Relaxed structures from a DFT study of the reaction Si-H* + SiH3(NSi2H6) → Si-NSi2H6* + SiH4 (ligand's swap with surface hydrogen) on Si(100)-(2×1), with one H on each dimer atom

They can include metastable forms, forms that only their symmetry keeps from distorting, and reference structures, such as a clean host or a free molecule. Many lattices were held, and may come from another functional. Learned potentials proposed many of the starting structures, and made any amorphous part.

A slab (33 H, 1 N and 59 Si atoms), relaxed in r2SCAN+rVV10 with the first 32 atoms held:
93
Lattice="10.8715 0 0 0 10.8715 0 0 0 27.5" pbc="T T F"
H 0.806 0.806 6.005
H 6.239 0.804 6
H 1.912 1.912 6.005
H 7.35 1.914 6
H 3.524 3.524 6.005
H 8.957 3.522 6
H 4.63 4.63 6.005
H 10.068 4.632 6
H 0.804 6.239 6
H 6.242 6.242 6.005
H 7.348 7.348 6.005
H 1.914 7.35 6
H 3.522 8.957 6
H 8.959 8.959 6.005
H 4.632 10.068 6
H 10.066 10.066 6.005
Si 0 0 6.928
Si 5.436 0 6.928
Si 2.718 2.718 6.928
Si 8.154 2.718 6.928
Si 0 5.436 6.928
Si 5.436 5.436 6.928
Si 2.718 8.154 6.928
Si 8.154 8.154 6.928
Si 4.077 1.359 8.287
Si 9.513 1.359 8.287
Si 1.359 4.077 8.287
Si 6.795 4.077 8.287
Si 4.077 6.795 8.287
Si 9.513 6.795 8.287
Si 1.359 9.513 8.287
Si 6.795 9.513 8.287
Si 8.131 0.024 9.642
Si 5.46 2.695 9.641
Si 10.848 2.741 9.642
Si 8.177 5.412 9.641
Si 2.695 5.459 9.642
Si 0.023 8.131 9.641
Si 5.412 8.177 9.642
Si 2.741 10.848 9.641
Si 1.358 1.357 10.914
Si 4.079 4.078 10.912
Si 6.794 6.792 10.913
Si 9.513 9.513 10.915
Si 6.797 1.362 11.082
Si 9.51 4.076 11.082
Si 1.358 6.795 11.08
Si 4.075 9.513 11.08
Si 0 0 12.232
Si 2.72 2.718 12.222
Si 5.437 5.434 12.23
Si 8.153 8.152 12.224
Si 5.435 0.003 12.476
Si 8.153 2.72 12.489
Si 10.868 5.436 12.479
Si 2.716 8.154 12.482
Si 9.59 1.282 13.725
Si 4.002 1.437 13.715
Si 1.438 4.002 13.71
Si 6.716 4.154 13.73
Si 4.152 6.718 13.718
Si 9.435 6.873 13.72
Si 6.869 9.437 13.709
Si 1.281 9.588 13.726
Si 2.219 0.506 14.937
Si 0.52 2.207 14.924
Si 4.922 3.226 14.94
Si 3.222 4.93 14.935
Si 7.639 5.954 14.936
Si 5.938 7.655 14.934
Si 10.361 8.66 14.943
Si 8.658 10.359 14.926
H 8.227 2.866 16.21
H 2.604 0.139 16.332
H 0.168 2.602 16.318
H 5.282 2.844 16.337
H 2.839 5.305 16.329
H 8.013 5.605 16.34
H 5.566 8.031 16.331
H 10.729 8.28 16.339
H 8.259 10.728 16.312
H 10.767 0.067 17.544
Si 8.427 3.054 17.675
H 9.564 3.979 17.887
H 6.267 0.808 17.981
H 7.181 3.637 18.234
N 8.745 1.55 18.476
Si 10.338 0.903 18.698
Si 7.385 0.564 18.926
H 0.439 2.008 18.864
H 7.772 10.004 18.868
H 10.333 0.044 19.908
H 6.922 0.878 20.3

A slab (33 H, 1 N and 59 Si atoms), relaxed in r2SCAN+rVV10 with the first 32 atoms held:
93
Lattice="10.8715 0 0 0 10.8715 0 0 0 27.5" pbc="T T F"
H 0.806 0.806 6.005
H 6.239 0.804 6
H 1.912 1.912 6.005
H 7.35 1.914 6
H 3.524 3.524 6.005
H 8.957 3.522 6
H 4.63 4.63 6.005
H 10.068 4.632 6
H 0.804 6.239 6
H 6.242 6.242 6.005
H 7.348 7.348 6.005
H 1.914 7.35 6
H 3.522 8.957 6
H 8.959 8.959 6.005
H 4.632 10.068 6
H 10.066 10.066 6.005
Si 0 0 6.928
Si 5.436 0 6.928
Si 2.718 2.718 6.928
Si 8.154 2.718 6.928
Si 0 5.436 6.928
Si 5.436 5.436 6.928
Si 2.718 8.154 6.928
Si 8.154 8.154 6.928
Si 4.077 1.359 8.287
Si 9.513 1.359 8.287
Si 1.359 4.077 8.287
Si 6.795 4.077 8.287
Si 4.077 6.795 8.287
Si 9.513 6.795 8.287
Si 1.359 9.513 8.287
Si 6.795 9.513 8.287
Si 8.135 0.022 9.644
Si 5.47 2.687 9.635
Si 10.846 2.737 9.647
Si 8.178 5.407 9.645
Si 2.692 5.462 9.634
Si 0.017 8.137 9.638
Si 5.417 8.178 9.64
Si 2.73 10.856 9.648
Si 1.334 1.347 10.939
Si 4.081 4.072 10.885
Si 6.803 6.8 10.915
Si 9.515 9.516 10.926
Si 6.813 1.366 11.084
Si 9.497 4.054 11.09
Si 1.352 6.801 11.066
Si 4.087 9.527 11.07
Si 2.723 2.725 12.201
Si 5.439 5.424 12.2
Si 8.156 8.166 12.244
Si 10.841 10.866 12.284
Si 2.724 8.165 12.445
Si 5.454 0.014 12.474
Si 8.175 2.677 12.53
Si 10.857 5.435 12.45
Si 4.019 1.464 13.698
Si 1.427 4.012 13.667
Si 6.717 4.155 13.709
Si 4.141 6.717 13.657
Si 9.442 6.861 13.714
Si 6.866 9.451 13.738
Si 1.323 9.59 13.72
Si 9.543 1.196 13.848
Si 2.247 0.532 14.91
Si 0.528 2.225 14.886
Si 4.877 3.298 14.908
Si 3.178 4.976 14.887
Si 7.631 5.952 14.92
Si 5.911 7.629 14.885
Si 10.471 8.581 14.948
Si 8.66 10.118 15.178
H 6.655 1.246 15.59
H 7.961 8.995 16.18
H 2.659 0.174 16.301
H 0.234 2.669 16.285
H 8.419 2.8 16.305
H 5.191 2.992 16.338
H 2.804 5.36 16.281
H 7.988 5.588 16.326
H 5.485 7.938 16.278
H 0.001 8.139 16.321
Si 7.576 1.643 16.672
H 0.364 0.199 16.932
N 8.577 0.165 16.91
H 6.169 9.826 17.332
Si 10.096 0.373 17.844
Si 7.563 9.769 17.825
H 6.873 1.896 17.948
H 8.138 8.473 18.259
H 10.084 1.707 18.484
H 10.118 10.177 18.868
H 7.523 10.538 19.12

A slab (33 H, 1 N and 59 Si atoms), relaxed in r2SCAN+rVV10 with the first 32 atoms held:
93
Lattice="10.8715 0 0 0 10.8715 0 0 0 27.5" pbc="T T F"
H 0.806 0.806 6.005
H 6.239 0.804 6
H 1.912 1.912 6.005
H 7.35 1.914 6
H 3.524 3.524 6.005
H 8.957 3.522 6
H 4.63 4.63 6.005
H 10.068 4.632 6
H 0.804 6.239 6
H 6.242 6.242 6.005
H 7.348 7.348 6.005
H 1.914 7.35 6
H 3.522 8.957 6
H 8.959 8.959 6.005
H 4.632 10.068 6
H 10.066 10.066 6.005
Si 0 0 6.928
Si 5.436 0 6.928
Si 2.718 2.718 6.928
Si 8.154 2.718 6.928
Si 0 5.436 6.928
Si 5.436 5.436 6.928
Si 2.718 8.154 6.928
Si 8.154 8.154 6.928
Si 4.077 1.359 8.287
Si 9.513 1.359 8.287
Si 1.359 4.077 8.287
Si 6.795 4.077 8.287
Si 4.077 6.795 8.287
Si 9.513 6.795 8.287
Si 1.359 9.513 8.287
Si 6.795 9.513 8.287
Si 8.131 0.022 9.644
Si 5.46 2.692 9.643
Si 10.845 2.739 9.641
Si 8.173 5.416 9.642
Si 2.694 5.46 9.639
Si 0.023 8.129 9.64
Si 5.414 8.179 9.642
Si 2.745 10.849 9.641
Si 1.358 1.355 10.909
Si 4.075 4.077 10.909
Si 6.796 6.802 10.92
Si 9.513 9.509 10.915
Si 6.795 1.356 11.085
Si 9.499 4.068 11.076
Si 1.359 6.795 11.078
Si 4.09 9.524 11.082
Si 2.713 2.718 12.22
Si 5.435 5.433 12.224
Si 8.153 8.163 12.243
Si 0.007 10.862 12.226
Si 5.449 0.003 12.503
Si 8.148 2.708 12.492
Si 10.86 5.426 12.461
Si 2.729 8.162 12.464
Si 9.59 1.259 13.719
Si 3.993 1.445 13.722
Si 1.416 3.999 13.7
Si 6.7 4.145 13.728
Si 4.155 6.731 13.7
Si 9.43 6.847 13.707
Si 1.302 9.584 13.714
Si 6.893 9.446 13.765
Si 2.212 0.51 14.94
Si 0.502 2.208 14.929
Si 4.865 3.271 14.929
Si 3.181 4.968 14.906
Si 7.642 5.926 14.939
Si 5.943 7.638 14.94
Si 10.414 8.599 14.918
Si 8.736 10.316 14.99
H 5.964 0.549 16.022
H 2.608 0.14 16.331
H 7.52 2.378 16.328
H 0.12 2.596 16.321
H 2.807 5.344 16.302
H 8.03 5.517 16.319
H 5.53 8.013 16.325
H 10.79 8.199 16.308
H 5.155 2.955 16.359
N 8.414 10.791 16.648
Si 7.105 1.042 16.836
H 0.118 10.75 17.246
H 8.072 7.702 17.625
Si 9.645 10.744 17.872
H 6.704 1.159 18.257
H 9.5 1.077 18.727
H 6.123 6.718 18.664
H 9.54 9.54 18.733
Si 7.178 7.749 18.803
H 6.553 9.09 18.89
H 7.962 7.486 20.033

A slab (33 H, 1 N and 59 Si atoms), relaxed in r2SCAN+rVV10 with the first 32 atoms held:
93
Lattice="10.8715 0 0 0 10.8715 0 0 0 27.5" pbc="T T F"
H 0.806 0.806 6.005
H 6.239 0.804 6
H 1.912 1.912 6.005
H 7.35 1.914 6
H 3.524 3.524 6.005
H 8.957 3.522 6
H 4.63 4.63 6.005
H 10.068 4.632 6
H 0.804 6.239 6
H 6.242 6.242 6.005
H 7.348 7.348 6.005
H 1.914 7.35 6
H 3.522 8.957 6
H 8.959 8.959 6.005
H 4.632 10.068 6
H 10.066 10.066 6.005
Si 0 0 6.928
Si 5.436 0 6.928
Si 2.718 2.718 6.928
Si 8.154 2.718 6.928
Si 0 5.436 6.928
Si 5.436 5.436 6.928
Si 2.718 8.154 6.928
Si 8.154 8.154 6.928
Si 4.077 1.359 8.287
Si 9.513 1.359 8.287
Si 1.359 4.077 8.287
Si 6.795 4.077 8.287
Si 4.077 6.795 8.287
Si 9.513 6.795 8.287
Si 1.359 9.513 8.287
Si 6.795 9.513 8.287
Si 8.129 0.023 9.643
Si 5.458 2.694 9.643
Si 10.848 2.741 9.641
Si 8.177 5.412 9.64
Si 2.695 5.458 9.643
Si 0.023 8.13 9.642
Si 5.412 8.178 9.641
Si 2.743 10.848 9.641
Si 1.362 1.361 10.911
Si 4.076 4.075 10.916
Si 6.795 6.795 10.911
Si 9.512 9.512 10.915
Si 6.793 1.358 11.083
Si 9.512 4.077 11.079
Si 1.36 6.795 11.082
Si 4.077 9.514 11.081
Si 0.002 0.002 12.222
Si 2.718 2.715 12.232
Si 5.436 5.439 12.226
Si 8.151 8.152 12.228
Si 5.434 0 12.487
Si 8.153 2.719 12.479
Si 10.87 5.436 12.481
Si 2.719 8.156 12.481
Si 9.593 1.286 13.712
Si 3.998 1.434 13.73
Si 1.433 4 13.72
Si 6.721 4.158 13.716
Si 4.157 6.722 13.718
Si 9.435 6.871 13.721
Si 6.868 9.433 13.722
Si 1.282 9.592 13.715
Si 2.202 0.507 14.94
Si 0.503 2.212 14.94
Si 4.925 3.238 14.922
Si 3.222 4.935 14.932
Si 7.647 5.942 14.942
Si 5.945 7.643 14.943
Si 10.367 8.662 14.934
Si 8.668 10.363 14.917
H 2.558 0.116 16.337
H 5.359 0.053 16.33
H 0.125 2.586 16.335
H 5.304 2.891 16.321
H 2.851 5.308 16.329
H 8.025 5.564 16.336
H 5.564 8.01 16.338
H 10.741 8.291 16.331
H 8.297 10.755 16.304
H 8.061 2.566 16.953
Si 5.312 0.266 17.805
H 4.344 1.349 18.094
Si 7.511 2.293 18.31
H 7.59 9.021 18.31
N 6.872 0.684 18.439
H 4.866 9.874 18.443
H 6.439 3.279 18.584
H 9.312 10.641 18.824
Si 7.89 10.279 19.038
H 8.603 2.447 19.3
H 7.668 10.049 20.487

A slab (33 H, 1 N and 59 Si atoms), relaxed in r2SCAN+rVV10 with the first 32 atoms held:
93
Lattice="10.8715 0 0 0 10.8715 0 0 0 27.5" pbc="T T F"
H 0.806 0.806 6.005
H 6.239 0.804 6
H 1.912 1.912 6.005
H 7.35 1.914 6
H 3.524 3.524 6.005
H 8.957 3.522 6
H 4.63 4.63 6.005
H 10.068 4.632 6
H 0.804 6.239 6
H 6.242 6.242 6.005
H 7.348 7.348 6.005
H 1.914 7.35 6
H 3.522 8.957 6
H 8.959 8.959 6.005
H 4.632 10.068 6
H 10.066 10.066 6.005
Si 0 0 6.928
Si 5.436 0 6.928
Si 2.718 2.718 6.928
Si 8.154 2.718 6.928
Si 0 5.436 6.928
Si 5.436 5.436 6.928
Si 2.718 8.154 6.928
Si 8.154 8.154 6.928
Si 4.077 1.359 8.287
Si 9.513 1.359 8.287
Si 1.359 4.077 8.287
Si 6.795 4.077 8.287
Si 4.077 6.795 8.287
Si 9.513 6.795 8.287
Si 1.359 9.513 8.287
Si 6.795 9.513 8.287
Si 8.13 0.023 9.642
Si 5.459 2.695 9.643
Si 10.848 2.741 9.641
Si 8.177 5.412 9.64
Si 2.695 5.458 9.643
Si 0.023 8.13 9.642
Si 5.412 8.178 9.641
Si 2.743 10.848 9.64
Si 1.362 1.36 10.91
Si 4.077 4.076 10.918
Si 6.795 6.794 10.91
Si 9.512 9.512 10.914
Si 6.794 1.359 11.083
Si 9.511 4.077 11.079
Si 1.359 6.795 11.082
Si 4.077 9.514 11.08
Si 0.003 0.003 12.222
Si 2.717 2.715 12.23
Si 5.438 5.438 12.228
Si 8.151 8.151 12.226
Si 5.434 0.001 12.484
Si 8.153 2.72 12.482
Si 10.869 5.435 12.48
Si 2.719 8.156 12.48
Si 9.594 1.287 13.712
Si 3.998 1.434 13.728
Si 1.432 3.999 13.719
Si 6.721 4.158 13.722
Si 4.156 6.723 13.719
Si 9.434 6.87 13.719
Si 6.868 9.432 13.718
Si 1.283 9.593 13.716
Si 2.205 0.508 14.942
Si 0.504 2.212 14.942
Si 4.919 3.24 14.924
Si 3.218 4.938 14.93
Si 7.648 5.944 14.945
Si 5.945 7.646 14.944
Si 10.367 8.66 14.93
Si 8.669 10.361 14.909
H 2.568 0.122 16.339
H 0.127 2.587 16.336
H 5.283 2.889 16.326
H 2.847 5.309 16.328
H 8.027 5.57 16.34
H 5.565 8.017 16.339
H 10.737 8.291 16.329
H 8.296 10.748 16.296
H 5.409 0.071 16.425
H 8.037 2.584 16.684
Si 5.454 0.326 17.893
Si 7.659 2.392 18.113
H 4.478 1.395 18.212
N 7.044 0.796 18.409
H 7.784 9.133 18.381
H 6.63 3.401 18.458
H 5.083 9.946 18.598
H 9.507 10.792 18.731
H 8.865 2.596 18.95
Si 8.1 10.432 19.028
H 7.943 10.277 20.495

A slab (33 H, 1 N and 59 Si atoms), relaxed in r2SCAN+rVV10 with the first 32 atoms held:
93
Lattice="10.8715 0 0 0 10.8715 0 0 0 27.5" pbc="T T F"
H 0.806 0.806 6.005
H 6.239 0.804 6
H 1.912 1.912 6.005
H 7.35 1.914 6
H 3.524 3.524 6.005
H 8.957 3.522 6
H 4.63 4.63 6.005
H 10.068 4.632 6
H 0.804 6.239 6
H 6.242 6.242 6.005
H 7.348 7.348 6.005
H 1.914 7.35 6
H 3.522 8.957 6
H 8.959 8.959 6.005
H 4.632 10.068 6
H 10.066 10.066 6.005
Si 0 0 6.928
Si 5.436 0 6.928
Si 2.718 2.718 6.928
Si 8.154 2.718 6.928
Si 0 5.436 6.928
Si 5.436 5.436 6.928
Si 2.718 8.154 6.928
Si 8.154 8.154 6.928
Si 4.077 1.359 8.287
Si 9.513 1.359 8.287
Si 1.359 4.077 8.287
Si 6.795 4.077 8.287
Si 4.077 6.795 8.287
Si 9.513 6.795 8.287
Si 1.359 9.513 8.287
Si 6.795 9.513 8.287
Si 8.13 0.024 9.644
Si 5.459 2.695 9.642
Si 10.848 2.741 9.641
Si 8.177 5.411 9.64
Si 2.694 5.459 9.643
Si 0.023 8.132 9.642
Si 5.413 8.178 9.641
Si 2.742 10.849 9.64
Si 1.36 1.359 10.912
Si 4.078 4.077 10.915
Si 6.794 6.792 10.91
Si 9.513 9.513 10.917
Si 6.794 1.36 11.084
Si 9.509 4.074 11.08
Si 1.359 6.797 11.082
Si 4.079 9.517 11.079
Si 0.002 0.004 12.229
Si 2.719 2.716 12.228
Si 5.437 5.437 12.229
Si 8.152 8.149 12.224
Si 5.435 0.004 12.487
Si 8.151 2.718 12.488
Si 10.867 5.433 12.475
Si 2.721 8.161 12.477
Si 9.591 1.284 13.725
Si 3.997 1.438 13.731
Si 1.429 3.999 13.71
Si 6.717 4.158 13.729
Si 4.155 6.727 13.713
Si 9.434 6.864 13.715
Si 6.869 9.431 13.716
Si 1.289 9.595 13.718
Si 2.206 0.511 14.95
Si 0.506 2.217 14.943
Si 4.907 3.249 14.93
Si 3.208 4.946 14.922
Si 7.646 5.947 14.947
Si 5.94 7.648 14.943
Si 10.378 8.647 14.924
Si 8.679 10.34 14.912
H 2.584 0.132 16.343
H 0.13 2.617 16.33
H 5.24 2.918 16.347
H 2.833 5.319 16.318
H 8.026 5.57 16.34
H 5.552 8.029 16.333
H 10.745 8.276 16.323
H 8.328 10.669 16.317
H 7.728 2.275 16.934
H 5.979 0.601 17.136
H 10.51 0.334 17.917
Si 6.93 1.461 17.886
H 7.653 8.739 18.197
N 7.995 0.447 18.815
H 6.155 2.376 18.762
Si 9.659 0.896 19.002
H 9.765 2.374 18.959
Si 7.434 9.742 19.274
H 5.979 9.812 19.553
H 10.167 0.386 20.297
H 8.167 9.3 20.483

A slab (33 H, 1 N and 59 Si atoms), relaxed in r2SCAN+rVV10 with the first 32 atoms held:
93
Lattice="10.8715 0 0 0 10.8715 0 0 0 27.5" pbc="T T F"
H 0.806 0.806 6.006
H 6.239 0.804 6
H 1.912 1.912 6.006
H 7.35 1.914 6
H 3.524 3.524 6.006
H 8.957 3.522 6
H 4.63 4.63 6.006
H 10.068 4.632 6
H 0.804 6.239 6
H 6.242 6.242 6.006
H 7.348 7.348 6.006
H 1.914 7.35 6
H 3.522 8.957 6
H 8.959 8.959 6.006
H 4.632 10.068 6
H 10.066 10.066 6.006
Si 0 0 6.928
Si 5.436 0 6.928
Si 2.718 2.718 6.928
Si 8.154 2.718 6.928
Si 0 5.436 6.928
Si 5.436 5.436 6.928
Si 2.718 8.154 6.928
Si 8.154 8.154 6.928
Si 4.077 1.359 8.287
Si 9.513 1.359 8.287
Si 1.359 4.077 8.287
Si 6.795 4.077 8.287
Si 4.077 6.795 8.287
Si 9.513 6.795 8.287
Si 1.359 9.513 8.287
Si 6.795 9.513 8.287
Si 8.131 0.025 9.643
Si 5.461 2.695 9.642
Si 10.848 2.741 9.642
Si 8.177 5.412 9.641
Si 2.695 5.46 9.642
Si 0.024 8.131 9.642
Si 5.412 8.177 9.642
Si 2.741 10.848 9.641
Si 1.359 1.359 10.913
Si 4.079 4.078 10.913
Si 6.794 6.793 10.912
Si 9.514 9.513 10.914
Si 6.798 1.363 11.083
Si 9.51 4.076 11.082
Si 1.359 6.795 11.081
Si 4.076 9.513 11.081
Si 0.001 0.001 12.23
Si 2.72 2.718 12.222
Si 5.437 5.435 12.231
Si 8.153 8.152 12.222
Si 5.436 0.004 12.476
Si 8.153 2.721 12.491
Si 10.869 5.436 12.479
Si 2.717 8.155 12.482
Si 9.591 1.283 13.726
Si 4.001 1.438 13.715
Si 1.437 4.002 13.711
Si 6.715 4.156 13.732
Si 4.152 6.719 13.718
Si 9.434 6.873 13.718
Si 6.87 9.438 13.708
Si 1.282 9.589 13.723
Si 2.219 0.504 14.938
Si 0.521 2.206 14.927
Si 4.92 3.228 14.94
Si 3.221 4.931 14.935
Si 7.639 5.957 14.935
Si 5.938 7.657 14.934
Si 10.364 8.658 14.939
Si 8.661 10.357 14.926
H 8.238 2.875 16.192
H 2.602 0.135 16.333
H 0.17 2.601 16.323
H 5.28 2.846 16.336
H 2.838 5.308 16.329
H 8.014 5.61 16.339
H 5.563 8.039 16.328
H 10.734 8.275 16.334
H 8.267 10.725 16.315
H 10.766 0.08 17.619
Si 8.408 3.071 17.66
H 6.249 0.821 17.922
H 9.536 4.003 17.892
H 7.147 3.649 18.188
N 8.713 1.571 18.474
Si 10.303 0.936 18.746
Si 7.341 0.591 18.902
H 0.391 2.052 18.915
H 7.733 10.031 18.878
H 10.275 0.1 19.972
H 6.84 0.926 20.257

A slab (29 H, 1 N and 58 Si atoms), relaxed in r2SCAN+rVV10 with the first 32 atoms held:
88
Lattice="10.8715 0 0 0 10.8715 0 0 0 27.5" pbc="T T F"
H 0.806 0.806 6.005
H 6.239 0.804 6
H 1.912 1.912 6.005
H 7.35 1.914 6
H 3.524 3.524 6.005
H 8.957 3.522 6
H 4.63 4.63 6.005
H 10.068 4.632 6
H 0.804 6.239 6
H 6.242 6.242 6.005
H 7.348 7.348 6.005
H 1.914 7.35 6
H 3.522 8.957 6
H 8.959 8.959 6.005
H 4.632 10.068 6
H 10.066 10.066 6.005
Si 0 0 6.928
Si 5.436 0 6.928
Si 2.718 2.718 6.928
Si 8.154 2.718 6.928
Si 0 5.436 6.928
Si 5.436 5.436 6.928
Si 2.718 8.154 6.928
Si 8.154 8.154 6.928
Si 4.077 1.359 8.287
Si 9.513 1.359 8.287
Si 1.359 4.077 8.287
Si 6.795 4.077 8.287
Si 4.077 6.795 8.287
Si 9.513 6.795 8.287
Si 1.359 9.513 8.287
Si 6.795 9.513 8.287
Si 8.131 0.023 9.642
Si 5.461 2.692 9.642
Si 10.847 2.742 9.64
Si 8.176 5.415 9.643
Si 2.695 5.458 9.64
Si 0.023 8.129 9.641
Si 5.415 8.178 9.64
Si 2.742 10.849 9.642
Si 1.355 1.359 10.911
Si 4.078 4.076 10.911
Si 6.797 6.801 10.918
Si 9.511 9.51 10.914
Si 6.797 1.357 11.084
Si 9.508 4.072 11.079
Si 1.359 6.793 11.079
Si 4.085 9.516 11.078
Si 2.717 2.715 12.223
Si 5.439 5.435 12.223
Si 8.156 8.159 12.239
Si 10.869 10.868 12.226
Si 8.154 2.713 12.488
Si 10.868 5.429 12.474
Si 2.727 8.154 12.467
Si 5.444 10.868 12.489
Si 9.59 1.274 13.729
Si 4 1.435 13.716
Si 1.431 3.998 13.711
Si 6.715 4.153 13.721
Si 4.156 6.721 13.708
Si 9.437 6.858 13.718
Si 6.886 9.444 13.747
Si 1.295 9.587 13.701
Si 2.214 0.5 14.932
Si 0.516 2.204 14.933
Si 4.908 3.241 14.926
Si 3.213 4.941 14.921
Si 7.643 5.939 14.942
Si 5.94 7.643 14.938
Si 10.394 8.64 14.91
Si 8.693 10.359 14.991
H 8.01 2.419 16.045
H 2.589 0.119 16.326
H 0.143 2.58 16.329
H 5.251 2.885 16.331
H 2.84 5.316 16.318
H 8.018 5.552 16.335
H 5.542 8.01 16.33
H 10.802 8.261 16.296
N 8.349 10.764 16.659
Si 7.973 1.497 17.208
H 8.139 8.208 17.271
H 6.627 1.532 17.829
Si 8.434 9.527 17.881
H 8.958 1.944 18.226
H 9.772 9.472 18.518
H 7.427 9.837 18.927

A slab (29 H, 1 N and 58 Si atoms), relaxed in r2SCAN+rVV10 with the first 32 atoms held:
88
Lattice="10.8715 0 0 0 10.8715 0 0 0 27.5" pbc="T T F"
H 0.806 0.806 6.005
H 6.239 0.804 6
H 1.912 1.912 6.005
H 7.35 1.914 6
H 3.524 3.524 6.005
H 8.957 3.522 6
H 4.63 4.63 6.005
H 10.068 4.632 6
H 0.804 6.239 6
H 6.242 6.242 6.005
H 7.348 7.348 6.005
H 1.914 7.35 6
H 3.522 8.957 6
H 8.959 8.959 6.005
H 4.632 10.068 6
H 10.066 10.066 6.005
Si 0 0 6.928
Si 5.436 0 6.928
Si 2.718 2.718 6.928
Si 8.154 2.718 6.928
Si 0 5.436 6.928
Si 5.436 5.436 6.928
Si 2.718 8.154 6.928
Si 8.154 8.154 6.928
Si 4.077 1.359 8.287
Si 9.513 1.359 8.287
Si 1.359 4.077 8.287
Si 6.795 4.077 8.287
Si 4.077 6.795 8.287
Si 9.513 6.795 8.287
Si 1.359 9.513 8.287
Si 6.795 9.513 8.287
Si 8.131 0.023 9.642
Si 5.462 2.692 9.64
Si 10.848 2.739 9.641
Si 8.176 5.414 9.642
Si 2.695 5.459 9.64
Si 0.023 8.13 9.641
Si 5.412 8.179 9.641
Si 2.739 10.849 9.643
Si 1.354 1.356 10.918
Si 4.078 4.075 10.907
Si 6.796 6.8 10.913
Si 9.514 9.513 10.914
Si 6.796 1.357 11.083
Si 9.51 4.072 11.078
Si 1.36 6.796 11.079
Si 4.078 9.515 11.081
Si 2.721 2.716 12.222
Si 5.438 5.434 12.219
Si 8.158 8.157 12.231
Si 10.869 10.866 12.239
Si 8.157 2.711 12.485
Si 0 5.431 12.47
Si 2.72 8.157 12.479
Si 5.438 10.87 12.485
Si 9.581 1.269 13.737
Si 4 1.437 13.72
Si 1.435 4 13.705
Si 6.717 4.151 13.711
Si 4.154 6.716 13.706
Si 9.439 6.862 13.709
Si 6.874 9.437 13.731
Si 1.286 9.585 13.729
Si 2.212 0.512 14.941
Si 0.51 2.217 14.929
Si 4.92 3.238 14.928
Si 3.218 4.935 14.924
Si 7.65 5.935 14.929
Si 5.945 7.63 14.927
Si 10.367 8.642 14.927
Si 8.654 10.351 14.989
H 5.682 0.106 16.045
H 2.597 0.144 16.336
H 0.141 2.62 16.318
H 5.29 2.886 16.329
H 2.843 5.312 16.319
H 8.025 5.557 16.324
H 5.559 7.99 16.323
H 10.733 8.244 16.32
N 8.233 10.749 16.643
H 10.809 0.004 17.122
Si 6.599 0.044 17.21
Si 9.503 0.073 17.819
H 6.482 1.29 18.009
H 6.209 9.78 18.082
H 9.375 1.383 18.504
H 9.443 9.873 18.846

A slab (29 H, 1 N and 58 Si atoms), relaxed in r2SCAN+rVV10 with the first 32 atoms held:
88
Lattice="10.8715 0 0 0 10.8715 0 0 0 27.5" pbc="T T F"
H 0.806 0.806 6.005
H 6.239 0.804 6
H 1.912 1.912 6.005
H 7.35 1.914 6
H 3.524 3.524 6.005
H 8.957 3.522 6
H 4.63 4.63 6.005
H 10.068 4.632 6
H 0.804 6.239 6
H 6.242 6.242 6.005
H 7.348 7.348 6.005
H 1.914 7.35 6
H 3.522 8.957 6
H 8.959 8.959 6.005
H 4.632 10.068 6
H 10.066 10.066 6.005
Si 0 0 6.928
Si 5.436 0 6.928
Si 2.718 2.718 6.928
Si 8.154 2.718 6.928
Si 0 5.436 6.928
Si 5.436 5.436 6.928
Si 2.718 8.154 6.928
Si 8.154 8.154 6.928
Si 4.077 1.359 8.287
Si 9.513 1.359 8.287
Si 1.359 4.077 8.287
Si 6.795 4.077 8.287
Si 4.077 6.795 8.287
Si 9.513 6.795 8.287
Si 1.359 9.513 8.287
Si 6.795 9.513 8.287
Si 8.129 0.025 9.643
Si 5.459 2.695 9.644
Si 10.846 2.74 9.641
Si 8.175 5.41 9.64
Si 2.696 5.458 9.642
Si 0.025 8.129 9.639
Si 5.414 8.179 9.64
Si 2.742 10.85 9.641
Si 1.358 1.359 10.913
Si 4.077 4.077 10.918
Si 6.795 6.794 10.91
Si 9.514 9.511 10.909
Si 6.795 1.36 11.087
Si 9.5 4.065 11.08
Si 1.36 6.794 11.078
Si 4.087 9.525 11.078
Si 2.715 2.717 12.23
Si 5.437 5.439 12.23
Si 8.158 8.15 12.221
Si 0 10.867 12.226
Si 5.445 0.005 12.496
Si 8.148 2.709 12.5
Si 10.863 5.423 12.462
Si 2.73 8.162 12.463
Si 9.588 1.258 13.732
Si 3.997 1.446 13.735
Si 1.417 3.998 13.708
Si 6.706 4.157 13.735
Si 4.156 6.738 13.709
Si 9.434 6.851 13.7
Si 6.896 9.434 13.723
Si 1.301 9.589 13.702
Si 2.208 0.505 14.943
Si 0.503 2.206 14.938
Si 4.873 3.28 14.937
Si 3.182 4.972 14.913
Si 7.648 5.946 14.943
Si 5.949 7.653 14.938
Si 10.416 8.606 14.907
Si 8.713 10.306 14.975
H 6.732 1.386 15.364
H 2.581 0.121 16.336
H 0.126 2.586 16.332
H 2.802 5.349 16.307
H 8.035 5.572 16.336
H 5.571 8.036 16.332
H 10.826 8.197 16.283
H 5.18 2.977 16.368
N 8.288 10.703 16.626
Si 7.105 1.088 16.769
H 7.653 2.317 17.396
H 5.905 0.647 17.522
H 8.624 8.424 17.958
Si 8.895 9.882 18.024
H 10.355 10.083 18.189
H 8.191 10.461 19.197
